Relaxed surfaces of NiSn3 (Cmce)

Miller indices refer to the conventional cell with roughly a = 17.0 Å, b = 6.3 Å, c = 6.3 Å. A slab's termination, or an adsorbate's site, needn't be the most stable one. Unless it was free, the lattice is the bulk crystal's, which may come from another functional.

A (100) slab (4 Ni and 12 Sn atoms), relaxed in r2SCAN:
16
Lattice="6.3187 0 0 0 6.2866 0 0 0 19.9389" pbc="T T F"
Sn 1.588 1.577 6.988
Sn 4.747 1.566 6.988
Sn 1.571 4.72 6.988
Sn 4.731 4.71 6.988
Ni 3.159 0 8.666
Ni 0 3.143 8.666
Sn 1.029 1.023 9.969
Sn 4.189 2.121 9.969
Sn 2.13 4.166 9.969
Sn 5.289 5.264 9.969
Ni 3.159 0 11.273
Ni 0 3.143 11.273
Sn 1.588 1.577 12.951
Sn 4.747 1.566 12.951
Sn 1.571 4.72 12.951
Sn 4.731 4.71 12.951

A (100) slab with H added as an adsorbate (1 H, 4 Ni and 12 Sn atoms), relaxed in r2SCAN with the first 10 atoms held:
17
Lattice="0 6.2866 0 -6.3187 0 0 0 0 19.9389" pbc="T T F"
Sn -4.731 1.577 5.738
Sn -1.571 1.566 5.738
Sn -4.747 4.72 5.738
Sn -1.588 4.71 5.738
Ni -3.159 0 7.416
Ni 0 3.143 7.416
Sn -5.289 1.023 8.719
Sn -2.13 2.121 8.719
Sn -4.189 4.166 8.719
Sn -1.029 5.264 8.719
Ni -3.2 0.033 10.067
Ni -6.286 3.1 10.065
Sn -4.437 1.867 11.627
Sn -1.469 1.596 11.669
Sn -4.716 4.822 11.662
Sn -1.511 4.78 11.726
H -5 1.311 13.179

A (100) slab (4 Ni and 12 Sn atoms), relaxed in r2SCAN with the first 10 atoms held:
16
Lattice="0 6.2866 0 -6.3187 0 0 0 0 19.9389" pbc="T T F"
Sn -4.731 1.577 5.738
Sn -1.571 1.566 5.738
Sn -4.747 4.72 5.738
Sn -1.588 4.71 5.738
Ni -3.159 0 7.416
Ni 0 3.143 7.416
Sn -5.289 1.023 8.719
Sn -2.13 2.121 8.719
Sn -4.189 4.166 8.719
Sn -1.029 5.264 8.719
Ni -3.161 0.001 10.024
Ni 0 3.142 10.024
Sn -4.747 1.563 11.692
Sn -1.586 1.575 11.704
Sn -4.738 4.708 11.704
Sn -1.581 4.715 11.689
